Relaxed crystal structures

TaW3O12(NO2) (R-3m), relaxed in r2SCAN+U:
{"group": "R-3m", "cell": {"a": 7.302, "c": 17.948}, "sites": [["Ta", "3a", 0, 0, 0], ["W", "9d", 0.5, 0, 0.5], ["N", "3b", 0, 0, 0.5], ["O", "6c", 0, 0, 0.4378], ["O", "18h", 0.8754, 0.1246, 0.0662], ["O", "18h", 0.1231, 0.8769, 0.1852]]}

TaW5O18(NO2) (Cmm2), relaxed in r2SCAN+U:
{"group": "Cmm2", "cell": {"a": 7.362, "b": 12.784, "c": 7.825}, "sites": [["Ta", "2b", 0, 0.5, 0.0209], ["W", "4c", 0.25, 0.25, 0.0283], ["W", "2b", 0, 0.5, 0.5166], ["W", "4c", 0.25, 0.25, 0.5275], ["N", "2a", 0, 0, -0.0086], ["O", "2a", 0, 0, 0.134], ["O", "2a", 0, 0, 0.8489], ["O", "4e", 0, 0.2128, 0.0007], ["O", "8f", 0.3114, 0.1083, -0.0045], ["O", "4e", 0, 0.214, 0.5], ["O", "8f", 0.3197, 0.1078, 0.499], ["O", "2b", 0, 0.5, 0.2552], ["O", "2b", 0, 0.5, 0.7437], ["O", "4c", 0.25, 0.25, 0.2527], ["O", "4c", 0.25, 0.25, 0.7518]]}

TaW5O18(NO2) (Cm), relaxed in r2SCAN+U:
{"group": "Cm", "cell": {"a": 7.447, "b": 12.794, "c": 7.671, "beta": 90.01}, "sites": [["Ta", "2a", 0, 0, 0], ["W", "2a", 0.0397, 0, 0.4949], ["W", "4b", 0.244, 0.2627, 0.5114], ["W", "4b", 0.2778, 0.2459, 0.0111], ["N", "2a", 0.5152, 0, 0.9817], ["O", "2a", 0.0343, 0, 0.7304], ["O", "2a", 0.506, 0, 0.8366], ["O", "2a", 0.5191, 0, 0.1272], ["O", "2a", 0.9815, 0, 0.2434], ["O", "4b", 0.0067, 0.2882, 0.4895], ["O", "4b", 0.012, 0.2898, 0.9905], ["O", "4b", 0.193, 0.1085, 0.0011], ["O", "4b", 0.1935, 0.1087, 0.4682], ["O", "4b", 0.253, 0.2404, 0.7405], ["O", "4b", 0.2665, 0.2598, 0.2418], ["O", "4b", 0.32, 0.3905, 0.9675], ["O", "4b", 0.3307, 0.394, 0.5049]]}

W3SbO12(NO2) (R-3m), relaxed in r2SCAN+U:
{"group": "R-3m", "cell": {"a": 7.299, "c": 17.703}, "sites": [["Sb", "3a", 0, 0, 0], ["W", "9d", 0.5, 0, 0.5], ["N", "3b", 0, 0, 0.5], ["O", "6c", 0, 0, 0.4369], ["O", "18h", 0.8733, 0.1267, 0.0645], ["O", "18h", 0.1228, 0.8772, 0.1856]]}

W5SbO18(NO2) (Cm), relaxed in r2SCAN+U:
{"group": "Cm", "cell": {"a": 7.476, "b": 12.673, "c": 7.562, "beta": 90.05}, "sites": [["Sb", "2a", 0.0066, 0, -0.0163], ["W", "2a", 0.0326, 0, 0.4802], ["W", "4b", 0.2362, 0.2627, 0.5089], ["W", "4b", 0.2809, 0.2465, 0.0076], ["N", "2a", 0.5241, 0, 0.9832], ["O", "2a", 0.0507, 0, 0.7282], ["O", "2a", 0.5061, 0, 0.8366], ["O", "2a", 0.5315, 0, 0.1307], ["O", "2a", 0.964, 0, 0.2408], ["O", "4b", 0.0025, 0.2911, 0.4911], ["O", "4b", 0.0124, 0.2906, 0.9915], ["O", "4b", 0.1959, 0.107, 0.0148], ["O", "4b", 0.1869, 0.1098, 0.4554], ["O", "4b", 0.2469, 0.2333, 0.7414], ["O", "4b", 0.2685, 0.2669, 0.242], ["O", "4b", 0.32, 0.3916, 0.9558], ["O", "4b", 0.328, 0.3942, 0.5157]]}

W5SbO18(NO2) (C2), relaxed in r2SCAN+U:
{"group": "C2", "cell": {"a": 12.635, "b": 7.495, "c": 7.493, "beta": 90.01}, "sites": [["W", "2a", 0, 0, 0], ["W", "4c", 0.2441, 0.3086, 0.5154], ["W", "4c", 0.2468, 0.2474, 0.0144], ["Sb", "2b", 0, 0.0307, 0.5], ["N", "2a", 0, 0.5045, 0], ["O", "4c", 0.0078, 0.508, 0.8515], ["O", "4c", 0.0286, 0.028, 0.7584], ["O", "4c", 0.1056, 0.2039, 0.0334], ["O", "4c", 0.106, 0.8371, 0.0336], ["O", "4c", 0.1079, 0.2174, 0.4671], ["O", "4c", 0.1092, 0.8462, 0.4667], ["O", "4c", 0.2122, 0.5226, 0.0308], ["O", "4c", 0.2133, 0.535, 0.4689], ["O", "4c", 0.2254, 0.3057, 0.7571], ["O", "4c", 0.2269, 0.7565, 0.7501]]}

TaW3O12(NO2) (C2), relaxed in r2SCAN+U:
{"group": "C2", "cell": {"a": 12.657, "b": 7.346, "c": 7.282, "beta": 125.06}, "sites": [["Ta", "2a", 0, 0, 0], ["W", "2b", 0, 0.0456, 0.5], ["W", "4c", 0.2366, 0.7446, 0.5072], ["N", "2a", 0, 0.5001, 0], ["O", "4c", 0.0572, 0.0106, 0.8003], ["O", "4c", 0.0622, 0.5027, 0.9371], ["O", "4c", 0.1239, 0.8287, 0.5611], ["O", "4c", 0.1263, 0.1999, 0.5579], ["O", "4c", 0.1268, 0.1974, 0.1954], ["O", "4c", 0.1266, 0.8182, 0.1982], ["O", "4c", 0.1906, 0.5069, 0.4408]]}

CsW6Sb2O24(NO2) (R3), relaxed in r2SCAN+U:
{"group": "R3", "cell": {"a": 7.34, "c": 35.15}, "sites": [["Cs", "3a", 0, 0, 0.6883], ["Sb", "3a", 0, 0, 0.0009], ["Sb", "3a", 0, 0, 0.4995], ["W", "9b", 0.5265, 0.0006, 0.25], ["W", "9b", 0.5316, 0, 0.7506], ["N", "3a", 0, 0, 0.2443], ["O", "3a", 0, 0, 0.2126], ["O", "3a", 0, 0, 0.2761], ["O", "9b", 0.1274, 0.871, 0.0319], ["O", "9b", 0.8761, 0.1291, 0.968], ["O", "9b", 0.1271, 0.8771, 0.533], ["O", "9b", 0.8718, 0.1266, 0.4683], ["O", "9b", 0.8801, 0.1267, 0.0928], ["O", "9b", 0.1267, 0.8772, 0.907], ["O", "9b", 0.8774, 0.1243, 0.5941], ["O", "9b", 0.1266, 0.8795, 0.407]]}

CsTaW6SbO24(NO2) (R3), relaxed in r2SCAN+U:
{"group": "R3", "cell": {"a": 7.34, "c": 35.396}, "sites": [["Cs", "3a", 0, 0, 0.6873], ["Ta", "3a", 0, 0, 0.0014], ["Sb", "3a", 0, 0, 0.5001], ["W", "9b", 0.5268, 0.0009, 0.2497], ["W", "9b", 0.5321, 0.0006, 0.7514], ["N", "3a", 0, 0, 0.2411], ["O", "3a", 0, 0, 0.2095], ["O", "3a", 0, 0, 0.2726], ["O", "9b", 0.1238, 0.8739, 0.0332], ["O", "9b", 0.8782, 0.1284, 0.9669], ["O", "9b", 0.1283, 0.8776, 0.5327], ["O", "9b", 0.8721, 0.1255, 0.4685], ["O", "9b", 0.88, 0.1273, 0.0932], ["O", "9b", 0.1274, 0.8768, 0.9067], ["O", "9b", 0.8771, 0.1239, 0.5936], ["O", "9b", 0.1266, 0.8794, 0.4072]]}

CsNb2W6O24(NO2) (R3), relaxed in r2SCAN+U:
{"group": "R3", "cell": {"a": 7.343, "c": 35.687}, "sites": [["Cs", "3a", 0, 0, 0.6867], ["Nb", "3a", 0, 0, 0.0004], ["Nb", "3a", 0, 0, 0.499], ["W", "9b", 0.5264, 0.0003, 0.2498], ["W", "9b", 0.5317, -0.0003, 0.7503], ["N", "3a", 0, 0, 0.245], ["O", "3a", 0, 0, 0.2137], ["O", "3a", 0, 0, 0.2762], ["O", "9b", 0.1242, 0.8752, 0.033], ["O", "9b", 0.8791, 0.1295, 0.9671], ["O", "9b", 0.1275, 0.8807, 0.5339], ["O", "9b", 0.8761, 0.1243, 0.4671], ["O", "9b", 0.8797, 0.1271, 0.0927], ["O", "9b", 0.1269, 0.8766, 0.9072], ["O", "9b", 0.8768, 0.1246, 0.5938], ["O", "9b", 0.127, 0.8789, 0.4068]]}

CsTaW6SbO24(NO2) (P1), relaxed in r2SCAN+U:
{"group": "P1", "cell": {"a": 7.324, "b": 7.327, "c": 14.52, "alpha": 59.86, "beta": 59.88, "gamma": 60.09}, "sites": [["W", "1a", 0.027, 0.973, 0], ["W", "1a", 0.4943, 0.0429, -0.0011], ["W", "1a", 0.9637, 0.51, -0.0033], ["W", "1a", 0.0239, 0.9767, 0.501], ["W", "1a", 0.4917, 0.0339, 0.5039], ["W", "1a", 0.9606, 0.5073, 0.5021], ["Ta", "1a", -0.01, 0.0118, 0.2497], ["Sb", "1a", -0.0103, 0.0102, 0.7512], ["Cs", "1a", 0.3597, 0.3748, 0.6964], ["N", "1a", 0.4828, 0.5168, 0.2489], ["O", "1a", 0.4223, 0.4514, 0.2184], ["O", "1a", 0.5491, 0.5758, 0.2797], ["O", "1a", 0.3055, 0.9453, 0.4727], ["O", "1a", 0.9307, 0.3156, 0.4721], ["O", "1a", 0.936, 0.9483, 0.1508], ["O", "1a", 0.6879, 0.0683, 0.0292], ["O", "1a", 0.0546, 0.6936, 0.0286], ["O", "1a", 0.0493, 0.067, 0.3508], ["O", "1a", 0.2999, 0.3193, 0.4709], ["O", "1a", 0.3076, 0.9475, 0.1511], ["O", "1a", 0.9269, 0.3249, 0.1512], ["O", "1a", 0.6805, 0.7028, 0.0302], ["O", "1a", 0.6756, 0.0716, 0.35], ["O", "1a", 0.0554, 0.6932, 0.3504], ["O", "1a", 0.3072, 0.9496, 0.9691], ["O", "1a", 0.9369, 0.3143, 0.9682], ["O", "1a", 0.9293, 0.949, 0.654], ["O", "1a", 0.6842, 0.0678, 0.5324], ["O", "1a", 0.0547, 0.6931, 0.5318], ["O", "1a", 0.056, 0.0708, 0.8461], ["O", "1a", 0.2978, 0.3227, 0.9701], ["O", "1a", 0.3083, 0.9482, 0.6551], ["O", "1a", 0.9315, 0.3273, 0.6542], ["O", "1a", 0.6774, 0.7011, 0.5307], ["O", "1a", 0.6722, 0.0736, 0.8459], ["O", "1a", 0.0534, 0.6911, 0.8447]]}
